Relaxed surfaces of MoTiS2H2 (Pmc21)

Miller indices refer to the conventional cell with roughly a = 3.1 Å, b = 5.3 Å, c = 9.6 Å. A slab's termination, or an adsorbate's site, needn't be the most stable one. Unless it was free, the lattice is the bulk crystal's, which may come from another functional.

A (001) slab (8 H, 4 Mo, 8 S and 4 Ti atoms), relaxed in r2SCAN+rVV10 with the first 9 atoms held:
24
Lattice="3.1283 0 0 0 5.3475 0 0 0 29.5253" pbc="T T F"
S 1.564 0.897 11.545
Mo 0 1.8 13.112
Ti 1.564 4.455 13.091
H 1.564 0.999 13.854
H 0 3.482 13.87
S 0 1.74 15.655
S 1.564 4.45 15.698
Ti 1.564 0.893 17.244
Mo 0 3.547 17.264
S 0 1.781 7.311
S 1.564 4.432 7.366
Ti 1.564 0.91 8.873
Mo 0 3.538 8.965
H 0 1.886 9.731
H 1.564 4.379 9.702
S 0 3.605 11.504
H 0 1.87 18.033
H 1.564 4.353 18.011
S 0 3.606 19.818
S 1.564 0.896 19.858
Mo 0 1.81 21.389
Ti 1.564 4.463 21.381
H 1.564 1.074 22.409
H 0 3.447 22.392
